Relaxed surfaces of AgCuSnTe3 (P21/m)

Miller indices refer to the conventional cell with roughly a = 8.4 Å, b = 4.4 Å, c = 8.8 Å, beta = 91.2°. A slab's termination, or an adsorbate's site, needn't be the most stable one. Unless it was free, the lattice is the bulk crystal's, which may come from another functional.

A (001) slab with O added as an adsorbate (4 Ag, 4 Cu, 1 O, 4 Sn and 12 Te atoms), relaxed in RPBE with the first 12 atoms held:
25
Lattice="-8.9792 0 0 -4.4896 -8.627 0 0 0 20.3457" pbc="T T F"
Te -7.857 -2.879 5.973
Te -3.367 -2.879 5.973
Te -12.346 -7.44 6.072
Te -7.857 -7.44 6.072
Ag -5.612 -0.709 6.344
Ag -1.122 -0.709 6.344
Sn -10.102 -4.966 6.393
Sn -5.612 -4.966 6.393
Cu -7.857 -3.623 8.561
Cu -3.367 -3.623 8.561
Te -7.857 -6.454 8.753
Te -3.367 -6.454 8.753
Te -5.612 -2.166 9.125
Cu -10.102 -5.135 9.256
Cu -5.612 -4.941 9.284
Te -10.102 -2.457 9.558
Te -5.612 -0.736 11.66
Te -10.102 -6.131 11.82
Te -5.612 -5.516 11.842
Ag -12.619 -7.58 12.06
Ag -7.584 -7.58 12.06
Sn -8.437 -2.871 12.139
Sn -2.787 -2.871 12.139
O -10.102 -4.214 12.751
Te -1.122 -0.629 13.378

A (001) slab (4 Ag, 4 Cu, 4 Sn and 12 Te atoms), relaxed in r2SCAN+rVV10:
24
Lattice="4.2945 0 0 0 8.3003 0 0 0 29.1114" pbc="T T F"
Te 1.074 5.501 6.725
Te 1.074 1.049 7.425
Sn 3.221 3.572 7.364
Ag 3.221 7.518 7.659
Cu 1.074 4.847 9.335
Te 1.074 2.115 10.027
Cu 3.221 3.602 10.07
Te 3.221 6.199 10.13
Te 3.221 3.404 12.967
Te 3.221 7.83 12.991
Sn 1.074 5.633 13.129
Ag 1.074 1.435 13.247
Ag 3.221 7.499 15.865
Sn 3.221 3.301 15.982
Te 1.074 1.105 16.121
Te 1.074 5.53 16.144
Te 1.074 2.736 18.981
Cu 1.074 5.332 19.041
Te 3.221 6.82 19.085
Cu 3.221 4.088 19.776
Ag 1.074 1.417 21.453
Sn 1.074 5.363 21.747
Te 3.221 7.886 21.686
Te 3.221 3.434 22.386

A (001) slab with Ag2Sn2Te4 beyond the crystal's formula (4 Ag, 2 Cu, 4 Sn and 10 Te atoms), relaxed in r2SCAN+rVV10:
20
Lattice="4.2945 0 0 0 8.3003 0 0 0 26.3104" pbc="T T F"
Te 3.221 3.166 7.095
Te 3.221 7.639 7.053
Sn 1.074 5.45 7.275
Ag 1.074 1.229 7.353
Ag 3.221 7.393 9.906
Sn 3.221 3.204 10.03
Te 1.074 5.393 10.22
Te 1.074 0.976 10.459
Cu 1.074 4.778 12.981
Te 1.074 2.087 13.112
Te 3.221 6.213 13.198
Cu 3.221 3.522 13.329
Te 3.221 7.324 15.851
Te 3.221 2.908 16.09
Sn 1.074 5.096 16.28
Ag 1.074 0.908 16.404
Sn 3.221 2.85 19.036
Ag 3.221 7.072 18.957
Te 1.074 5.134 19.215
Te 1.074 0.661 19.258

A (001) slab with Ag2Cu2Te6 beyond the crystal's formula (8 Ag, 8 Cu, 6 Sn and 24 Te atoms), relaxed in r2SCAN+rVV10:
46
Lattice="8.3003 0 0 0 8.5891 0 0 0 29.1114" pbc="T T F"
Te 6.137 3.199 7.303
Te 6.144 7.584 7.281
Te 1.657 3.223 7.423
Te 1.648 7.551 7.426
Sn 4.063 1.094 7.551
Ag 8.06 1.101 7.569
Ag 8.086 5.388 7.606
Cu 5.425 7.536 9.825
Cu 5.452 3.178 9.864
Te 2.657 3.281 10.023
Te 2.675 7.434 10.015
Cu 4.051 1.069 10.285
Te 6.811 5.368 10.271
Te 6.869 1.048 10.367
Cu 4.198 5.349 10.461
Ag 1.384 7.526 12.854
Te 3.383 1.079 13.006
Ag 1.399 3.224 12.99
Sn 5.524 3.233 12.957
Te 7.785 5.375 13.03
Te 7.774 1.082 13.113
Te 3.364 5.376 13.07
Sn 5.527 7.516 13.051
Te 5.571 3.213 16.042
Te 1.161 7.507 15.999
Sn 3.407 1.073 16.06
Te 1.149 3.214 16.081
Ag 7.535 5.365 16.122
Te 5.551 7.51 16.105
Sn 3.411 5.357 16.154
Ag 7.551 1.063 16.257
Cu 4.737 3.24 18.651
Te 2.066 7.541 18.745
Te 2.124 3.222 18.84
Cu 4.883 7.52 18.826
Te 6.26 1.155 19.097
Te 6.278 5.308 19.088
Cu 3.482 5.411 19.248
Cu 3.51 1.053 19.286
Ag 0.848 3.201 21.505
Ag 0.875 7.488 21.542
Sn 4.871 7.495 21.561
Te 7.287 1.038 21.685
Te 7.277 5.366 21.689
Te 2.791 1.005 21.83
Te 2.798 5.39 21.809

A (001) slab with Cu2Sn6Te10 beyond the crystal's formula (6 Ag, 8 Cu, 12 Sn and 28 Te atoms), relaxed in r2SCAN+rVV10:
54
Lattice="8.3003 0 0 0 8.5891 0 0 0 35.0782" pbc="T T F"
Sn 4.994 3.179 7.109
Sn 5.022 7.566 7.11
Te 3.038 5.383 7.153
Te 2.966 1.067 7.295
Te 5.695 3.246 9.983
Sn 3.455 5.377 10.034
Te 5.696 7.503 9.99
Sn 3.489 1.075 10.204
Te 1.265 3.243 10.504
Te 1.255 7.505 10.53
Ag 7.645 1.077 10.554
Cu 5.058 3.243 12.794
Cu 5.09 7.536 12.888
Te 6.49 5.375 13.007
Cu 3.805 1.101 13.138
Te 2.343 3.253 13.087
Te 2.372 7.527 13.114
Te 6.458 1.11 13.16
Cu 3.839 5.38 13.302
Te 7.744 5.371 15.69
Sn 5.556 3.167 15.989
Ag 1.385 7.494 16.014
Sn 5.547 7.564 16.006
Te 3.375 1.113 16.056
Te 3.356 5.32 16.071
Te 7.812 1.073 16.212
Ag 1.36 3.251 16.292
Ag 7.575 5.338 18.786
Te 1.123 7.516 18.866
Te 5.579 3.269 19.007
Te 5.56 7.476 19.022
Sn 3.387 1.025 19.072
Ag 7.55 1.095 19.064
Sn 3.378 5.423 19.089
Te 1.191 3.218 19.389
Cu 5.096 3.209 21.776
Te 2.477 7.479 21.918
Cu 5.13 7.488 21.94
Te 6.563 1.062 21.965
Te 6.591 5.336 21.991
Te 2.445 3.214 22.072
Cu 3.845 1.053 22.19
Cu 3.877 5.346 22.284
Te 7.68 1.084 24.548
Ag 1.29 7.512 24.524
Te 7.669 5.346 24.574
Sn 5.446 7.514 24.874
Sn 5.479 3.212 25.044
Te 3.238 1.086 25.088
Te 3.239 5.343 25.095
Te 5.969 7.523 27.783
Te 5.897 3.206 27.925
Sn 3.913 1.023 27.968
Sn 3.941 5.41 27.969

A (001) slab with Cu2Sn6Te12 beyond the crystal's formula (6 Ag, 8 Cu, 12 Sn and 30 Te atoms), relaxed in r2SCAN+rVV10:
56
Lattice="8.3003 0 0 0 8.5891 0 0 0 35.0782" pbc="T T F"
Te 4.487 5.418 7.072
Te 0.215 8.586 7.098
Te 4.204 1.258 7.26
Sn 6.496 3.11 7.451
Sn 6.006 7.717 7.697
Ag 8.293 1.118 9.732
Sn 4.149 5.36 10.025
Te 1.91 3.268 10.246
Te 1.924 7.528 10.191
Sn 4.076 1.134 10.288
Te 6.413 3.237 10.38
Te 6.352 7.487 10.488
Te 2.742 7.453 12.927
Te 2.714 3.224 12.965
Cu 5.478 3.186 13.082
Cu 5.449 7.514 13.128
Cu 4.122 1.058 13.295
Te 6.924 1.059 13.325
Te 6.9 5.356 13.298
Cu 4.193 5.33 13.375
Ag 1.396 7.514 15.82
Ag 1.393 3.214 15.898
Te 3.371 1.075 16.009
Sn 5.517 3.219 16.002
Te 3.368 5.362 16.042
Te 7.79 5.365 16.031
Sn 5.518 7.509 16.017
Te 7.782 1.065 16.064
Te 1.145 3.224 19.047
Te 5.566 3.227 19.036
Te 1.153 7.524 19.014
Sn 3.417 1.08 19.061
Sn 3.417 5.37 19.076
Te 5.563 7.514 19.069
Ag 7.541 5.375 19.18
Ag 7.538 1.075 19.258
Cu 4.742 3.259 21.703
Te 2.035 3.233 21.78
Te 2.011 7.53 21.754
Cu 4.813 7.531 21.783
Cu 3.486 1.075 21.95
Cu 3.457 5.403 21.996
Te 6.22 5.366 22.114
Te 6.192 1.136 22.152
Te 2.583 1.103 24.59
Te 2.522 5.353 24.698
Te 7.025 5.321 24.832
Sn 4.859 7.455 24.79
Te 7.011 1.061 24.887
Sn 4.786 3.229 25.053
Ag 0.642 7.471 25.346
Sn 2.928 0.872 27.381
Sn 2.439 5.479 27.627
Te 4.73 7.331 27.818
Te 0.419 0.003 27.98
Te 4.448 3.171 28.006

A (001) slab with H added as an adsorbate (4 Ag, 4 Cu, 1 H, 4 Sn and 12 Te atoms), relaxed in RPBE with the first 12 atoms held:
25
Lattice="-8.9792 0 0 -4.4896 -8.627 0 0 0 20.3457" pbc="T T F"
Te -7.857 -2.879 5.973
Te -3.367 -2.879 5.973
Te -12.346 -7.44 6.072
Te -7.857 -7.44 6.072
Ag -5.612 -0.709 6.344
Ag -1.122 -0.709 6.344
Sn -10.102 -4.966 6.393
Sn -5.612 -4.966 6.393
Cu -7.857 -3.623 8.561
Cu -3.367 -3.623 8.561
Te -7.857 -6.454 8.753
Te -3.367 -6.454 8.753
Te -10.066 -2.159 9.071
Cu -10.1 -4.971 9.228
Cu -5.611 -5.055 9.251
Te -5.619 -2.316 9.375
Sn -3.241 -3.448 11.487
Sn -7.47 -3.352 11.632
Te -1.038 -1.058 11.717
Te -9.948 -5.5 11.821
Ag -12.14 -7.605 11.934
Te -5.497 -5.728 11.893
Ag -7.769 -7.681 11.952
Te -5.523 -0.735 12.816
H -5.574 -0.172 14.413

A (001) slab (4 Ag, 4 Cu, 4 Sn and 12 Te atoms), relaxed in RPBE with the first 12 atoms held:
24
Lattice="-8.9792 0 0 -4.4896 -8.627 0 0 0 20.3457" pbc="T T F"
Te -7.857 -2.879 5.973
Te -3.367 -2.879 5.973
Te -12.346 -7.44 6.072
Te -7.857 -7.44 6.072
Ag -5.612 -0.709 6.344
Ag -1.122 -0.709 6.344
Sn -10.102 -4.966 6.393
Sn -5.612 -4.966 6.393
Cu -7.857 -3.623 8.561
Cu -3.367 -3.623 8.561
Te -7.857 -6.454 8.753
Te -3.367 -6.454 8.753
Te -10.069 -2.187 9.123
Cu -5.613 -5.068 9.209
Cu -10.104 -4.958 9.293
Te -5.631 -2.33 9.384
Sn -3.755 -3.151 11.75
Te -1.053 -0.907 11.709
Ag -12.088 -7.906 11.776
Ag -7.985 -7.834 11.805
Te -10.093 -5.892 11.755
Te -5.608 -5.585 11.855
Sn -7.237 -2.989 11.889
Te -5.372 -1.101 13.276

A (001) slab (4 Ag, 4 Cu, 4 Sn and 12 Te atoms), relaxed in r2SCAN+rVV10 with the first 8 atoms held:
24
Lattice="4.2945 0 0 0 8.3003 0 0 0 29.2439" pbc="T T F"
Te 1.074 1.224 13.117
Te 1.074 5.539 13.136
Ag 3.221 7.55 13.156
Sn 3.221 3.397 13.276
Cu 1.074 5.432 16.011
Te 3.221 6.864 15.968
Te 1.074 2.705 16.21
Cu 3.221 4.137 16.166
Te 1.074 2.447 7.123
Te 3.221 6.452 7.239
Cu 1.074 5.024 7.461
Cu 3.221 3.798 7.551
Te 3.221 7.709 9.854
Ag 1.074 1.352 9.965
Sn 1.074 5.413 10.187
Te 3.221 3.323 10.35
Te 3.221 8.148 18.637
Ag 1.074 1.799 19.011
Te 3.221 3.839 19.085
Sn 1.074 5.961 19.144
Ag 3.221 7.98 21.699
Te 1.074 1.568 21.886
Sn 3.221 3.778 21.984
Te 1.074 6.074 22.075

A (100) slab (8 Ag, 8 Cu, 8 Sn and 24 Te atoms), relaxed in r2SCAN+rVV10 with the first 22 atoms held:
48
Lattice="8.5891 0 0 4.2945 8.7907 0 0 0 31.3247" pbc="T T F"
Te 3.221 5.6 11.503
Te 7.515 5.6 11.503
Te 5.368 8.521 12.62
Te 9.663 8.521 12.62
Ag 5.368 5.766 13.507
Ag 9.663 5.766 13.507
Te 5.368 2.922 13.874
Te 9.663 2.922 13.874
Te 3.221 5.869 15.479
Te 7.515 5.869 15.479
Ag 3.221 3.025 15.846
Ag 7.515 3.025 15.846
Te 3.221 0.27 16.733
Te 7.515 0.27 16.733
Sn 5.368 6.185 17.634
Sn 9.663 6.185 17.634
Te 5.368 3.19 17.85
Te 9.663 3.19 17.85
Cu 1.074 0.33 18.165
Cu 5.368 0.33 18.165
Cu 3.221 0.269 19.467
Cu 7.515 0.269 19.467
Te 7.515 6.093 7.319
Te 11.81 7.93 8.445
Te 7.515 8.671 8.426
Te 5.094 2.851 8.865
Te 9.936 2.851 8.865
Ag 7.515 1.747 9.339
Sn 5.429 5.639 9.415
Sn 9.602 5.639 9.415
Cu 5.338 8.597 9.896
Cu 9.693 8.597 9.896
Sn 3.221 2.602 11.23
Cu 11.81 8.419 11.204
Cu 7.515 8.538 11.158
Sn 7.515 2.611 11.94
Te 3.221 6.108 19.774
Sn 3.221 3.098 19.933
Sn 7.515 3.194 19.986
Te 7.515 6.057 20.405
Te 1.069 0.192 20.918
Te 5.373 0.192 20.918
Ag 5.202 6.15 22.008
Ag 9.829 6.15 22.008
Te 5.567 2.713 22.232
Te 9.464 2.713 22.232
Ag 3.221 4.018 22.778
Te 3.221 6.446 23.881
